Relaxed surfaces of ZnGaAlO4 (Imma)

Miller indices refer to the conventional cell with roughly a = 5.8 Å, b = 5.9 Å, c = 8.3 Å. A slab's termination, or an adsorbate's site, needn't be the most stable one. Unless it was free, the lattice is the bulk crystal's, which may come from another functional.

A (110) slab with H2O added as an adsorbate (8 Al, 8 Ga, 2 H, 33 O and 8 Zn atoms), relaxed in r2SCAN with the first 29 atoms held:
59
Lattice="8.1992 0 0 0 8.2198 0 0 0 22.1385" pbc="T T F"
O 1.885 3.794 6.269
Zn 3.244 4.917 6.298
O 2.268 0.184 6.565
O 6.265 4.332 6.588
O 3.93 2.022 6.678
O 8.087 6.001 6.66
Ga 4.14 0.142 6.824
Al 2.071 1.994 6.823
Ga 8.152 4.088 6.753
O 4.308 6.229 6.848
O 6.013 7.99 6.77
O 0.205 2.184 6.893
Al 6.277 6.14 6.904
Zn 1.103 7.203 7.529
Zn 5.221 3.083 7.64
Ga 6.227 0.042 8.697
Al 0.057 2.083 8.722
O 1.998 2.197 8.7
O 0.198 4.004 8.732
O 6.073 6.254 8.747
O 0.004 0.16 8.756
O 4.249 8.075 8.757
O 6.357 2.003 8.886
O 4.044 4.27 8.855
O 2.244 6.087 8.908
Al 4.166 6.188 8.859
Ga 2.09 4.112 9.007
Zn 3.155 1.068 9.812
Zn 7.279 5.178 9.827
Ga 0.121 0.033 10.717
O 8.184 2 10.717
O 6.357 0.165 10.76
Al 6.274 2.078 10.785
O 4.07 6.116 10.755
O 4.357 2.148 10.896
O 6.173 3.978 10.883
Ga 4.202 4.155 10.931
O 2.23 4.279 10.888
Al 2.166 6.199 10.897
O 0.235 6.292 10.905
O 2.056 8.105 10.874
Zn 5.221 7.208 11.912
Zn 1.108 3.085 12.089
Al 4.163 2.065 12.725
Al 0.146 6.124 12.743
Ga 2.245 0.02 12.814
O 6.13 2.14 12.785
Ga 6.295 4.21 12.811
O 1.998 6.335 12.762
O 4.406 3.907 12.871
O 2.356 1.909 12.974
O 8.162 4.321 13.046
O 6.473 6.133 13.013
O 0.248 8.04 12.951
O 4.163 0.222 13.067
Zn 7.005 0.747 13.619
H 6.126 7.017 14.475
H 5.039 8.091 14.451
O 5.918 7.896 14.897

A (110) slab with H2O added as an adsorbate (8 Al, 8 Ga, 2 H, 33 O and 8 Zn atoms), relaxed in r2SCAN with the first 29 atoms held:
59
Lattice="8.1992 0 0 0 8.2198 0 0 0 22.1385" pbc="T T F"
O 1.885 3.794 6.269
Zn 3.244 4.917 6.298
O 2.268 0.184 6.565
O 6.265 4.332 6.588
O 3.93 2.022 6.678
O 8.087 6.001 6.66
Ga 4.14 0.142 6.824
Al 2.071 1.994 6.823
Ga 8.152 4.088 6.753
O 4.308 6.229 6.848
O 6.013 7.99 6.77
O 0.205 2.184 6.893
Al 6.277 6.14 6.904
Zn 1.103 7.203 7.529
Zn 5.221 3.083 7.64
Ga 6.227 0.042 8.697
Al 0.057 2.083 8.722
O 1.998 2.197 8.7
O 0.198 4.004 8.732
O 6.073 6.254 8.747
O 0.004 0.16 8.756
O 4.249 8.075 8.757
O 6.357 2.003 8.886
O 4.044 4.27 8.855
O 2.244 6.087 8.908
Al 4.166 6.188 8.859
Ga 2.09 4.112 9.007
Zn 3.155 1.068 9.812
Zn 7.279 5.178 9.827
Ga 0.122 0.028 10.706
O 8.19 1.995 10.718
O 6.359 0.162 10.758
Al 6.278 2.074 10.792
O 4.066 6.117 10.754
O 4.355 2.144 10.892
O 6.173 3.973 10.877
Ga 4.204 4.154 10.927
O 2.232 4.274 10.89
Al 2.167 6.197 10.901
O 0.247 6.293 10.9
O 2.058 8.109 10.885
Zn 5.228 7.192 11.922
Zn 1.107 3.08 12.095
Al 4.176 2.068 12.715
Al 0.136 6.126 12.746
Ga 2.238 0.015 12.823
O 6.126 2.12 12.769
Ga 6.295 4.239 12.802
O 1.999 6.335 12.765
O 4.412 3.906 12.871
O 2.37 1.902 12.979
O 6.488 6.146 12.956
O 0.25 8.031 12.986
O 4.176 0.213 13.104
O 8.164 4.317 13.054
Zn 6.962 0.675 13.599
H 4.927 0.05 14.406
O 5.725 0.114 15.077
H 5.494 0.784 15.728

A (110) slab with H2O added as an adsorbate (8 Al, 8 Ga, 2 H, 33 O and 8 Zn atoms), relaxed in r2SCAN with the first 29 atoms held:
59
Lattice="8.1992 0 0 0 8.2198 0 0 0 22.1385" pbc="T T F"
O 1.885 3.794 6.269
Zn 3.244 4.917 6.298
O 2.268 0.184 6.565
O 6.265 4.332 6.588
O 3.93 2.022 6.678
O 8.087 6.001 6.66
Ga 4.14 0.142 6.824
Al 2.071 1.994 6.823
Ga 8.152 4.088 6.753
O 4.308 6.229 6.848
O 6.013 7.99 6.77
O 0.205 2.184 6.893
Al 6.277 6.14 6.904
Zn 1.103 7.203 7.529
Zn 5.221 3.083 7.64
Ga 6.227 0.042 8.697
Al 0.057 2.083 8.722
O 1.998 2.197 8.7
O 0.198 4.004 8.732
O 6.073 6.254 8.747
O 0.004 0.16 8.756
O 4.249 8.075 8.757
O 6.357 2.003 8.886
O 4.044 4.27 8.855
O 2.244 6.087 8.908
Al 4.166 6.188 8.859
Ga 2.09 4.112 9.007
Zn 3.155 1.068 9.812
Zn 7.279 5.178 9.827
Ga 0.14 8.218 10.626
O 8.186 1.972 10.727
O 4.074 6.107 10.746
O 6.387 0.155 10.782
Al 6.249 2.07 10.787
O 4.347 2.142 10.943
O 6.188 3.96 10.868
Ga 4.202 4.134 10.94
O 2.227 4.267 10.881
Al 2.18 6.187 10.91
O 0.238 6.306 10.937
O 2.032 8.109 10.897
Zn 5.209 7.183 11.99
Zn 1.125 3.076 12.08
O 2.031 6.288 12.74
O 6.146 2.13 12.779
Ga 6.321 4.261 12.784
Al 0.171 6.107 12.811
Al 4.185 2.03 12.866
O 4.44 3.941 12.857
Ga 2.284 8.195 12.858
O 4.159 0.193 13.043
O 2.321 1.885 12.992
O 6.518 6.137 12.955
O 8.184 4.295 13.071
Zn 7.201 0.812 13.333
O 0.355 7.9 13.383
H 4.06 3.374 14.728
O 4.179 2.418 14.891
H 3.303 2.105 15.15

A (110) slab (8 Al, 8 Ga, 32 O and 8 Zn atoms), relaxed in r2SCAN with the first 29 atoms held:
56
Lattice="8.1992 0 0 0 8.2198 0 0 0 22.1385" pbc="T T F"
O 1.885 3.794 6.269
Zn 3.244 4.917 6.298
O 2.268 0.184 6.565
O 6.265 4.332 6.588
O 3.93 2.022 6.678
O 8.087 6.001 6.66
Ga 4.14 0.142 6.824
Al 2.071 1.994 6.823
Ga 8.152 4.088 6.753
O 4.308 6.229 6.848
O 6.013 7.99 6.77
O 0.205 2.184 6.893
Al 6.277 6.14 6.904
Zn 1.103 7.203 7.529
Zn 5.221 3.083 7.64
Ga 6.227 0.042 8.697
Al 0.057 2.083 8.722
O 1.998 2.197 8.7
O 0.198 4.004 8.732
O 6.073 6.254 8.747
O 0.004 0.16 8.756
O 4.249 8.075 8.757
O 6.357 2.003 8.886
O 4.044 4.27 8.855
O 2.244 6.087 8.908
Al 4.166 6.188 8.859
Ga 2.09 4.112 9.007
Zn 3.155 1.068 9.812
Zn 7.279 5.178 9.827
Ga 0.144 0.002 10.631
O 8.189 1.977 10.731
O 6.389 0.16 10.782
Al 6.268 2.078 10.78
O 4.076 6.112 10.752
O 4.361 2.145 10.891
O 6.184 3.965 10.881
Ga 4.207 4.151 10.94
O 2.231 4.27 10.883
Al 2.177 6.193 10.916
O 0.237 6.307 10.939
O 2.037 8.113 10.905
Zn 5.211 7.192 11.995
Zn 1.13 3.091 12.11
Al 4.159 2.03 12.734
O 2.031 6.295 12.745
O 6.125 2.117 12.791
Ga 6.293 4.254 12.814
Al 0.164 6.104 12.815
O 4.422 3.88 12.869
Ga 2.283 8.198 12.885
O 4.17 0.222 13.049
O 2.348 1.891 12.978
O 6.505 6.134 12.959
O 8.166 4.295 13.074
Zn 7.179 0.797 13.341
O 0.348 7.903 13.367

A (110) slab with NH3 added as an adsorbate (8 Al, 8 Ga, 3 H, 1 N, 32 O and 8 Zn atoms), relaxed in r2SCAN with the first 29 atoms held:
60
Lattice="8.1992 0 0 0 8.2198 0 0 0 22.1385" pbc="T T F"
O 1.885 3.794 6.269
Zn 3.244 4.917 6.298
O 2.268 0.184 6.565
O 6.265 4.332 6.588
O 3.93 2.022 6.678
O 8.087 6.001 6.66
Ga 4.14 0.142 6.824
Al 2.071 1.994 6.823
Ga 8.152 4.088 6.753
O 4.308 6.229 6.848
O 6.013 7.99 6.77
O 0.205 2.184 6.893
Al 6.277 6.14 6.904
Zn 1.103 7.203 7.529
Zn 5.221 3.083 7.64
Ga 6.227 0.042 8.697
Al 0.057 2.083 8.722
O 1.998 2.197 8.7
O 0.198 4.004 8.732
O 6.073 6.254 8.747
O 0.004 0.16 8.756
O 4.249 8.075 8.757
O 6.357 2.003 8.886
O 4.044 4.27 8.855
O 2.244 6.087 8.908
Al 4.166 6.188 8.859
Ga 2.09 4.112 9.007
Zn 3.155 1.068 9.812
Zn 7.279 5.178 9.827
Ga 0.115 0.035 10.724
O 8.185 2.003 10.714
O 6.352 0.162 10.757
Al 6.275 2.075 10.786
O 4.069 6.115 10.759
O 4.353 2.155 10.892
O 6.173 3.977 10.882
Ga 4.202 4.156 10.931
O 2.231 4.279 10.891
Al 2.166 6.2 10.896
O 0.241 6.287 10.897
O 2.055 8.106 10.871
Zn 5.217 7.206 11.935
Zn 1.102 3.081 12.086
Al 4.169 2.059 12.718
Al 0.137 6.132 12.73
Ga 2.247 0.028 12.801
O 6.135 2.126 12.772
Ga 6.3 4.216 12.802
O 1.991 6.345 12.77
O 4.413 3.903 12.881
O 0.229 8.054 12.914
O 2.356 1.916 12.986
O 6.479 6.138 13.009
O 4.164 0.228 13.067
O 8.165 4.324 13.057
Zn 6.934 0.678 13.616
H 5.007 8.121 14.824
H 6.172 6.991 14.895
N 5.978 7.969 15.123
H 6.101 8.151 16.11

A (110) slab (8 Al, 8 Ga, 32 O and 8 Zn atoms), relaxed in r2SCAN with the first 29 atoms held:
56
Lattice="8.1992 0 0 0 8.2198 0 0 0 22.1385" pbc="T T F"
O 1.885 3.794 6.269
Zn 3.244 4.917 6.298
O 2.268 0.184 6.565
O 6.265 4.332 6.588
O 3.93 2.022 6.678
O 8.087 6.001 6.66
Ga 4.14 0.142 6.824
Al 2.071 1.994 6.823
Ga 8.152 4.088 6.753
O 4.308 6.229 6.848
O 6.013 7.99 6.77
O 0.205 2.184 6.893
Al 6.277 6.14 6.904
Zn 1.103 7.203 7.529
Zn 5.221 3.083 7.64
Ga 6.227 0.042 8.697
Al 0.057 2.083 8.722
O 1.998 2.197 8.7
O 0.198 4.004 8.732
O 6.073 6.254 8.747
O 0.004 0.16 8.756
O 4.249 8.075 8.757
O 6.357 2.003 8.886
O 4.044 4.27 8.855
O 2.244 6.087 8.908
Al 4.166 6.188 8.859
Ga 2.09 4.112 9.007
Zn 3.155 1.068 9.812
Zn 7.279 5.178 9.827
Ga 0.138 0.033 10.708
O 8.187 1.999 10.717
O 4.053 6.097 10.738
O 6.363 0.165 10.786
Al 6.276 2.091 10.789
O 4.356 2.158 10.885
O 6.177 3.986 10.89
Ga 4.197 4.139 10.926
O 2.224 4.272 10.893
Al 2.159 6.193 10.896
O 0.247 6.294 10.899
O 2.064 8.109 10.885
Zn 5.145 7.149 11.902
Zn 1.099 3.074 12.118
Al 4.19 2.065 12.73
Ga 2.274 0.021 12.835
O 6.121 2.121 12.779
Ga 6.294 4.252 12.82
Al 0.153 6.148 12.75
O 2.016 6.348 12.76
O 4.422 3.92 12.87
O 2.382 1.902 12.978
O 8.154 4.347 13.047
O 6.486 6.205 12.98
O 0.233 8.025 12.988
O 4.235 0.235 13.051
Zn 6.707 0.421 13.262

A (110) slab (8 Al, 8 Ga, 32 O and 8 Zn atoms), relaxed in HSE06+D4 with the first 29 atoms held:
56
Lattice="8.1992 0 0 0 8.2198 0 0 0 22.1385" pbc="T T F"
O 1.885 3.794 6.269
Zn 3.244 4.917 6.298
O 2.268 0.184 6.565
O 6.265 4.332 6.588
O 3.93 2.022 6.678
O 8.087 6.001 6.66
Ga 4.14 0.142 6.824
Al 2.071 1.994 6.823
Ga 8.152 4.088 6.753
O 4.308 6.229 6.848
O 6.013 7.99 6.77
O 0.205 2.184 6.893
Al 6.277 6.14 6.904
Zn 1.103 7.203 7.529
Zn 5.221 3.083 7.64
Ga 6.227 0.042 8.697
Al 0.057 2.083 8.722
O 1.998 2.197 8.7
O 0.198 4.004 8.732
O 6.073 6.254 8.747
O 0.004 0.16 8.756
O 4.249 8.075 8.757
O 6.357 2.003 8.886
O 4.044 4.27 8.855
O 2.244 6.087 8.908
Al 4.166 6.188 8.859
Ga 2.09 4.112 9.007
Zn 3.155 1.068 9.812
Zn 7.279 5.178 9.827
Ga 0.147 0.003 10.616
O 8.19 1.974 10.721
O 4.075 6.108 10.738
O 6.397 0.164 10.771
Al 6.272 2.078 10.764
O 4.368 2.15 10.866
O 6.181 3.961 10.858
Ga 4.209 4.152 10.918
O 2.238 4.274 10.868
Al 2.179 6.193 10.894
O 0.244 6.311 10.912
O 2.034 8.109 10.882
Zn 5.211 7.193 11.963
Zn 1.138 3.101 12.083
Al 4.161 2.033 12.697
O 2.029 6.298 12.715
O 6.126 2.123 12.762
O 4.428 3.879 12.836
Ga 6.296 4.256 12.775
Al 0.166 6.107 12.775
Ga 2.286 8.2 12.843
O 2.354 1.889 12.936
O 6.509 6.132 12.915
O 4.169 0.228 13.01
O 8.163 4.301 13.036
Zn 7.182 0.806 13.313
O 0.35 7.91 13.31

A (110) slab with H2O added as an adsorbate (8 Al, 8 Ga, 2 H, 33 O and 8 Zn atoms), relaxed in HSE06+D4 with the first 29 atoms held:
59
Lattice="8.1992 0 0 0 8.2198 0 0 0 22.1385" pbc="T T F"
O 1.885 3.794 6.269
Zn 3.244 4.917 6.298
O 2.268 0.184 6.565
O 6.265 4.332 6.588
O 3.93 2.022 6.678
O 8.087 6.001 6.66
Ga 4.14 0.142 6.824
Al 2.071 1.994 6.823
Ga 8.152 4.088 6.753
O 4.308 6.229 6.848
O 6.013 7.99 6.77
O 0.205 2.184 6.893
Al 6.277 6.14 6.904
Zn 1.103 7.203 7.529
Zn 5.221 3.083 7.64
Ga 6.227 0.042 8.697
Al 0.057 2.083 8.722
O 1.998 2.197 8.7
O 0.198 4.004 8.732
O 6.073 6.254 8.747
O 0.004 0.16 8.756
O 4.249 8.075 8.757
O 6.357 2.003 8.886
O 4.044 4.27 8.855
O 2.244 6.087 8.908
Al 4.166 6.188 8.859
Ga 2.09 4.112 9.007
Zn 3.155 1.068 9.812
Zn 7.279 5.178 9.827
Ga 0.123 0.034 10.699
O 6.364 0.169 10.746
O 8.185 1.997 10.705
O 4.068 6.111 10.741
Al 6.278 2.077 10.769
O 4.364 2.153 10.871
O 6.17 3.974 10.859
Ga 4.204 4.154 10.91
O 2.237 4.283 10.875
Al 2.168 6.199 10.877
O 0.242 6.296 10.88
O 2.053 8.1 10.851
Zn 5.221 7.208 11.878
Zn 1.114 3.09 12.065
Al 4.17 2.064 12.69
Al 0.149 6.128 12.707
O 1.998 6.34 12.734
Ga 2.249 0.02 12.775
O 6.133 2.142 12.756
O 4.415 3.902 12.841
Ga 6.298 4.212 12.773
O 2.365 1.904 12.933
O 0.253 8.042 12.913
O 4.164 0.226 13.028
O 8.16 4.328 13.009
O 6.479 6.133 12.972
Zn 7.013 0.749 13.585
H 6.124 7.011 14.42
H 5.039 8.084 14.402
O 5.914 7.886 14.844

A (110) slab with NH3 added as an adsorbate (8 Al, 8 Ga, 3 H, 1 N, 32 O and 8 Zn atoms), relaxed in HSE06+D4 with the first 29 atoms held:
60
Lattice="8.1992 0 0 0 8.2198 0 0 0 22.1385" pbc="T T F"
O 1.885 3.794 6.269
Zn 3.244 4.917 6.298
O 2.268 0.184 6.565
O 6.265 4.332 6.588
O 3.93 2.022 6.678
O 8.087 6.001 6.66
Ga 4.14 0.142 6.824
Al 2.071 1.994 6.823
Ga 8.152 4.088 6.753
O 4.308 6.229 6.848
O 6.013 7.99 6.77
O 0.205 2.184 6.893
Al 6.277 6.14 6.904
Zn 1.103 7.203 7.529
Zn 5.221 3.083 7.64
Ga 6.227 0.042 8.697
Al 0.057 2.083 8.722
O 1.998 2.197 8.7
O 0.198 4.004 8.732
O 6.073 6.254 8.747
O 0.004 0.16 8.756
O 4.249 8.075 8.757
O 6.357 2.003 8.886
O 4.044 4.27 8.855
O 2.244 6.087 8.908
Al 4.166 6.188 8.859
Ga 2.09 4.112 9.007
Zn 3.155 1.068 9.812
Zn 7.279 5.178 9.827
Ga 0.116 0.036 10.708
O 6.358 0.166 10.746
O 8.185 2 10.704
O 4.066 6.11 10.748
Al 6.277 2.074 10.772
O 4.358 2.159 10.871
O 6.169 3.974 10.862
Ga 4.202 4.155 10.913
O 2.236 4.283 10.88
Al 2.166 6.199 10.879
O 0.246 6.292 10.877
O 2.052 8.101 10.851
Zn 5.215 7.206 11.905
Zn 1.106 3.086 12.065
Al 4.174 2.058 12.687
O 6.136 2.13 12.747
Al 0.138 6.134 12.699
O 1.989 6.349 12.747
Ga 2.25 0.028 12.767
Ga 6.301 4.217 12.769
O 4.421 3.898 12.855
O 0.233 8.055 12.886
O 4.163 0.231 13.032
O 2.363 1.911 12.952
O 8.162 4.33 13.026
O 6.483 6.136 12.972
Zn 6.946 0.687 13.588
H 6.163 6.986 14.826
H 5.002 8.118 14.759
N 5.967 7.959 15.068
H 6.078 8.124 16.058
